Relaxed crystal structures

WNi3P5 (P4/mmm), relaxed in r2SCAN+rVV10:
{"group": "P4/mmm", "cell": {"a": 3.089, "c": 12.943}, "sites": [["W", "1a", 0, 0, 0], ["Ni", "1b", 0, 0, 0.5], ["Ni", "2h", 0.5, 0.5, 0.2774], ["P", "1d", 0.5, 0.5, 0.5], ["P", "2g", 0, 0, 0.3265], ["P", "2h", 0.5, 0.5, 0.1047]]}

WNi3P5 (Pmn21), relaxed in r2SCAN+rVV10:
{"group": "Pmn2_1", "cell": {"a": 3.384, "b": 12.354, "c": 5.67}, "sites": [["W", "2a", 0, 0.9977, 0], ["Ni", "2a", 0, 0.2172, 0.9886], ["Ni", "2a", 0, 0.7644, 0.0184], ["Ni", "2a", 0, 0.4177, 0.0221], ["P", "2a", 0, 0.1279, 0.3393], ["P", "2a", 0, 0.8776, 0.3356], ["P", "2a", 0, 0.3384, 0.6533], ["P", "2a", 0, 0.6871, 0.6654], ["P", "2a", 0, 0.4786, 0.4001]]}

WNi3P5 (R3m), relaxed in r2SCAN+rVV10:
{"group": "R3m", "cell": {"a": 3.404, "c": 36.38}, "sites": [["W", "3a", 0, 0, 0], ["Ni", "3a", 0, 0, 0.0748], ["Ni", "3a", 0, 0, 0.9234], ["Ni", "3a", 0, 0, 0.1428], ["P", "3a", 0, 0, 0.3752], ["P", "3a", 0, 0, 0.2924], ["P", "3a", 0, 0, 0.562], ["P", "3a", 0, 0, 0.7756], ["P", "3a", 0, 0, 0.5033]]}

WNi3P5 (C2/m), relaxed in r2SCAN+rVV10:
{"group": "C2/m", "cell": {"a": 29.63, "b": 3.34, "c": 7.741, "beta": 140.13}, "sites": [["W", "4i", 0.2064, 0, -0.0203], ["Ni", "4i", 0.5933, 0, -0.0158], ["Ni", "4i", 0.0844, 0, 0.4321], ["Ni", "4i", 0.7071, 0, 0.4926], ["P", "4i", 0.5078, 0, 0.167], ["P", "4i", 0.9136, 0, 0.2413], ["P", "4i", 0.1183, 0, 0.2469], ["P", "4i", 0.7059, 0, 0.2068], ["P", "4i", 0.3342, 0, 0.3477]]}

Ni4P5 (C2/m), no spin, relaxed in r2SCAN+rVV10:
{"group": "C2/m", "cell": {"a": 28.334, "b": 3.38, "c": 7.249, "beta": 138.86}, "sites": [["Ni", "4i", 0.2096, 0, -0.231], ["Ni", "4i", 0.5905, 0, 0.0776], ["Ni", "4i", 0.0872, 0, 0.5652], ["Ni", "4i", 0.7087, 0, 0.2522], ["P", "4i", 0.5108, 0, 0.3823], ["P", "4i", 0.8768, 0, 0.0266], ["P", "4i", 0.0597, 0, 0.1788], ["P", "4i", 0.7042, 0, 0.5436], ["P", "4i", 0.3283, 0, 0.1632]]}

WNi3P5 (Imm2), relaxed in r2SCAN+rVV10:
{"group": "Imm2", "cell": {"a": 6.749, "b": 3.258, "c": 11.237}, "sites": [["W", "2a", 0, 0, 0], ["Ni", "2a", 0, 0, 0.3217], ["Ni", "4c", 0.1984, 0, 0.7657], ["P", "2b", 0, 0.5, 0.1773], ["P", "4c", 0.2722, 0, 0.4101], ["P", "4c", 0.3337, 0, 0.1284]]}

WNi3P5 (P21/m), relaxed in r2SCAN+rVV10:
{"group": "P2_1/m", "cell": {"a": 5.665, "b": 3.387, "c": 49.317, "beta": 89.86}, "sites": [["W", "2e", 0.7497, 0.25, 0.0564], ["W", "2e", 0.251, 0.75, 0.0564], ["W", "2e", 0.7422, 0.25, 0.169], ["W", "2e", 0.2465, 0.75, 0.1695], ["Ni", "2e", 0.7503, 0.25, 0], ["Ni", "2e", 0.7478, 0.25, 0.1127], ["Ni", "2e", 0.2474, 0.75, 0.113], ["Ni", "2e", 0.7552, 0.25, 0.2239], ["Ni", "2e", 0.2267, 0.75, 0.2281], ["Ni", "2e", 0.7236, 0.25, 0.2739], ["Ni", "2e", 0.2235, 0.75, 0.3156], ["Ni", "2e", 0.2829, 0.75, 0.3667], ["Ni", "2e", 0.7226, 0.25, 0.3593], ["Ni", "2e", 0.7817, 0.25, 0.4105], ["Ni", "2e", 0.2809, 0.75, 0.4526], ["Ni", "2e", 0.2197, 0.75, 0.5037], ["P", "2e", 0.087, 0.25, 0.0254], ["P", "2e", 0.5872, 0.75, 0.0253], ["P", "2e", 0.0858, 0.25, 0.0874], ["P", "2e", 0.5856, 0.75, 0.0876], ["P", "2e", 0.4088, 0.25, 0.1383], ["P", "2e", 0.909, 0.75, 0.1383], ["P", "2e", 0.4049, 0.25, 0.2013], ["P", "2e", 0.9084, 0.75, 0.2], ["P", "2e", 0.0917, 0.25, 0.254], ["P", "2e", 0.5788, 0.75, 0.2478], ["P", "2e", 0.3438, 0.25, 0.2892], ["P", "2e", 0.8477, 0.75, 0.2996], ["P", "2e", 0.5951, 0.75, 0.3344], ["P", "2e", 0.0908, 0.25, 0.3431], ["P", "2e", 0.4102, 0.25, 0.3916], ["P", "2e", 0.915, 0.75, 0.383], ["P", "2e", 0.1588, 0.25, 0.4265], ["P", "2e", 0.6586, 0.75, 0.4366], ["P", "2e", 0.9086, 0.75, 0.4714], ["P", "2e", 0.413, 0.25, 0.48]]}

WNi3P5 (Pm), relaxed in r2SCAN+rVV10:
{"group": "Pm", "cell": {"a": 5.644, "b": 3.396, "c": 49.547, "beta": 90.01}, "sites": [["W", "1a", 0, 0, 0], ["W", "1b", 0.5017, 0.5, 0], ["W", "1a", -0.0022, 0, 0.1124], ["W", "1b", 0.4975, 0.5, 0.1124], ["W", "1a", 0.0011, 0, 0.2247], ["W", "1b", 0.5018, 0.5, 0.2247], ["W", "1a", -0.0041, 0, 0.3371], ["W", "1b", 0.5005, 0.5, 0.3372], ["Ni", "1a", -0.0008, 0, 0.0561], ["Ni", "1b", 0.4992, 0.5, 0.0561], ["Ni", "1a", -0.0005, 0, 0.1686], ["Ni", "1b", 0.4995, 0.5, 0.1686], ["Ni", "1a", -0.0001, 0, 0.281], ["Ni", "1b", 0.4993, 0.5, 0.281], ["Ni", "1a", 0.0105, 0, 0.392], ["Ni", "1b", 0.492, 0.5, 0.394], ["Ni", "1a", 0.984, 0, 0.4416], ["Ni", "1b", 0.5276, 0.5, 0.4458], ["Ni", "1a", 0.0317, 0, 0.4912], ["Ni", "1b", 0.5318, 0.5, 0.5336], ["Ni", "1a", 0.031, 0, 0.5777], ["Ni", "1b", 0.5319, 0.5, 0.6216], ["Ni", "1a", 0.032, 0, 0.6656], ["Ni", "1b", 0.5316, 0.5, 0.7096], ["Ni", "1a", 0.0326, 0, 0.7536], ["Ni", "1b", 0.533, 0.5, 0.796], ["Ni", "1a", 0.029, 0, 0.8413], ["Ni", "1b", 0.48, 0.5, 0.8456], ["Ni", "1a", -0.014, 0, 0.8926], ["Ni", "1b", 0.517, 0.5, 0.8951], ["Ni", "1a", 0.0042, 0, 0.9437], ["Ni", "1b", 0.4902, 0.5, 0.9445], ["P", "1a", 0.3374, 0, 0.0308], ["P", "1b", 0.8376, 0.5, 0.0308], ["P", "1a", 0.6611, 0, 0.0815], ["P", "1b", 0.1611, 0.5, 0.0814], ["P", "1a", 0.6611, 0, 0.1432], ["P", "1b", 0.161, 0.5, 0.1433], ["P", "1a", 0.3379, 0, 0.1939], ["P", "1b", 0.8381, 0.5, 0.1938], ["P", "1a", 0.338, 0, 0.2556], ["P", "1b", 0.8381, 0.5, 0.2557], ["P", "1a", 0.661, 0, 0.3062], ["P", "1b", 0.1616, 0.5, 0.3064], ["P", "1a", 0.6599, 0, 0.3688], ["P", "1b", 0.1639, 0.5, 0.3677], ["P", "1a", 0.3423, 0, 0.4207], ["P", "1b", 0.8392, 0.5, 0.4173], ["P", "1a", 0.659, 0, 0.4714], ["P", "1b", 0.1689, 0.5, 0.4639], ["P", "1a", 0.4133, 0, 0.5068], ["P", "1b", 0.9046, 0.5, 0.5167], ["P", "1b", 0.1536, 0.5, 0.5509], ["P", "1a", 0.6536, 0, 0.5605], ["P", "1a", 0.408, 0, 0.5949], ["P", "1b", 0.9087, 0.5, 0.6044], ["P", "1b", 0.1549, 0.5, 0.6389], ["P", "1a", 0.6549, 0, 0.6483], ["P", "1a", 0.409, 0, 0.6828], ["P", "1b", 0.9085, 0.5, 0.6923], ["P", "1b", 0.1543, 0.5, 0.7267], ["P", "1a", 0.6543, 0, 0.7363], ["P", "1a", 0.4055, 0, 0.7706], ["P", "1b", 0.914, 0.5, 0.7804], ["P", "1b", 0.16, 0.5, 0.8157], ["P", "1a", 0.6687, 0, 0.8233], ["P", "1a", 0.3391, 0, 0.871], ["P", "1b", 0.8406, 0.5, 0.8665], ["P", "1a", 0.6639, 0, 0.9198], ["P", "1b", 0.1592, 0.5, 0.9168], ["P", "1a", 0.3361, 0, 0.9692], ["P", "1b", 0.8386, 0.5, 0.9685]]}

WNi3P5 (Pmn21), relaxed in r2SCAN+rVV10:
{"group": "Pmn2_1", "cell": {"a": 3.347, "b": 12.556, "c": 5.663}, "sites": [["W", "2a", 0, 0.9936, 0], ["Ni", "2a", 0, 0.2119, 0.9862], ["Ni", "2a", 0, 0.4115, 0.9181], ["Ni", "2a", 0, 0.6124, -0.0197], ["P", "2a", 0, 0.1336, 0.3548], ["P", "2a", 0, 0.8838, 0.3351], ["P", "2a", 0, 0.286, 0.6069], ["P", "2a", 0, 0.6782, 0.6169], ["P", "2a", 0, 0.4873, 0.2801]]}

WNi3P5 (Pmn21), relaxed in r2SCAN+rVV10:
{"group": "Pmn2_1", "cell": {"a": 3.396, "b": 49.54, "c": 5.645}, "sites": [["W", "2a", 0, 0.0812, 0.0008], ["W", "2a", 0, 0.9188, 0.001], ["W", "2a", 0, 0.1935, 0.995], ["W", "2a", 0, 0.8064, 0], ["Ni", "2a", 0, 0.0253, -0.0017], ["Ni", "2a", 0, 0.9747, 0.9982], ["Ni", "2a", 0, 0.1374, -0.0006], ["Ni", "2a", 0, 0.8626, -0.0013], ["Ni", "2a", 0, 0.2485, 0.0097], ["Ni", "2a", 0, 0.7496, 0.991], ["Ni", "2a", 0, 0.298, 0.9831], ["Ni", "2a", 0, 0.6978, 0.0265], ["Ni", "2a", 0, 0.3476, 0.0304], ["Ni", "2a", 0, 0.61, 0.0304], ["Ni", "2a", 0, 0.4341, 0.0296], ["Ni", "2a", 0, 0.522, 0.0304], ["P", "2a", 0, 0, 0.6604], ["P", "2a", 0, 0.0501, 0.3375], ["P", "2a", 0, 0.95, 0.3376], ["P", "2a", 0, 0.112, 0.3375], ["P", "2a", 0, 0.8879, 0.3376], ["P", "2a", 0, 0.1626, 0.6603], ["P", "2a", 0, 0.8372, 0.661], ["P", "2a", 0, 0.2252, 0.6591], ["P", "2a", 0, 0.7759, 0.6631], ["P", "2a", 0, 0.2771, 0.3413], ["P", "2a", 0, 0.7263, 0.3382], ["P", "2a", 0, 0.3278, 0.6577], ["P", "2a", 0, 0.6797, 0.6677], ["P", "2a", 0, 0.3632, 0.412], ["P", "2a", 0, 0.6269, 0.4033], ["P", "2a", 0, 0.5927, 0.6523], ["P", "2a", 0, 0.4169, 0.6523], ["P", "2a", 0, 0.4513, 0.4066], ["P", "2a", 0, 0.5392, 0.4073], ["P", "2a", 0, 0.5047, 0.6535]]}

WNi3P4 (Pmmn), no spin, relaxed in r2SCAN+rVV10:
{"group": "Pmmn", "origin": 2, "cell": {"a": 10.39, "b": 3.339, "c": 6.007}, "sites": [["W", "2a", 0.25, 0.25, 0.2395], ["Ni", "2b", 0.25, 0.75, 0.811], ["Ni", "4f", 0.9864, 0.25, 0.2645], ["P", "4f", 0.1292, 0.25, 0.5843], ["P", "4f", 0.8957, 0.25, 0.9104]]}

WNiP2 (P21/m), no spin, relaxed in r2SCAN+rVV10:
{"group": "P2_1/m", "cell": {"a": 5.988, "b": 3.278, "c": 5.48, "beta": 90.66}, "sites": [["W", "2e", 0.7983, 0.25, -0.0066], ["Ni", "2e", 0.7234, 0.25, 0.4884], ["P", "2e", 0.0854, 0.25, 0.3069], ["P", "2e", 0.5707, 0.75, 0.2308]]}

WNi3P5 (Pmn21), relaxed in r2SCAN+rVV10:
{"group": "Pmn2_1", "cell": {"a": 3.31, "b": 26.836, "c": 5.496}, "sites": [["W", "2a", 0, 0.0582, 0], ["W", "2a", 0, 0.9397, 0.0099], ["Ni", "2a", 0, 0.1563, 0.0047], ["Ni", "2a", 0, 0.2102, 0.6328], ["Ni", "2a", 0, 0.376, 0.6482], ["Ni", "2a", 0, 0.5414, 0.6496], ["Ni", "2a", 0, 0.706, 0.6465], ["Ni", "2a", 0, 0.7963, 0.7419], ["P", "2a", 0, 0.1206, 0.6532], ["P", "2a", 0, 0.2363, 0.0142], ["P", "2a", 0, 0.3429, 0.2754], ["P", "2a", 0, 0.4072, 0.028], ["P", "2a", 0, 0.5094, 0.2726], ["P", "2a", 0, 0.5736, 0.0261], ["P", "2a", 0, 0.6754, 0.2688], ["P", "2a", 0, 0.742, 0.0314], ["P", "2a", 0, 0.8813, 0.6815], ["P", "2a", 0, 0.9993, 0.6667]]}
